Relaxed structures from a DFT study of a free-standing (100) film of 6 cation layers cut from monoclinic (P21/c) HfO2; at +3% biaxial strain, bare

They can include metastable forms, forms that only their symmetry keeps from distorting, and reference structures, such as a clean host or a free molecule. Many lattices were held, and may come from another functional. Learned potentials proposed many of the starting structures, and made any amorphous part.

A bulk crystal (HfO2), relaxed in r2SCAN+rVV10 with the lattice of the film's plane held:
{"group": "P2_1/c", "cell": {"a": 4.972, "b": 5.338, "c": 5.406, "beta": 99.32}, "sites": [["Hf", "4e", 0.2784, 0.0463, 0.2107], ["O", "4e", 0.0717, 0.1636, 0.8451], ["O", "4e", 0.445, 0.7392, 0.9745]]}

A film (12 Hf and 24 O atoms), relaxed in r2SCAN+rVV10:
36
Lattice="5.3384 0 0 0 5.4064 0 0 0 27.9" pbc="T T F"
O 1.014 1.501 6.988
O 1.651 4.205 6.988
Hf 2.26 0.404 8.006
Hf 0.406 3.107 8.007
O 3.924 1.669 8.711
O 4.081 4.372 8.711
O 1.385 1.911 9.422
O 1.281 4.614 9.422
Hf 5.045 0.472 10.129
Hf 2.959 3.175 10.129
O 4.461 2.27 11.14
O 3.545 4.973 11.14
O 0.856 0.489 11.86
O 1.81 3.193 11.859
Hf 0.265 2.299 12.865
Hf 2.402 5.002 12.865
O 3.941 0.882 13.674
O 4.065 3.585 13.674
O 1.396 1.082 14.225
O 1.272 3.785 14.225
Hf 2.935 2.368 15.034
Hf 5.072 5.072 15.034
O 4.481 1.474 16.04
O 3.527 4.177 16.04
O 1.792 2.398 16.759
O 0.876 5.1 16.759
Hf 0.291 1.491 17.77
Hf 2.377 4.195 17.77
O 3.952 0.053 18.478
O 4.055 2.756 18.477
O 1.413 0.294 19.188
O 1.257 2.998 19.188
Hf 3.077 1.559 19.893
Hf 4.931 4.262 19.893
O 4.321 0.46 20.912
O 3.688 3.163 20.912
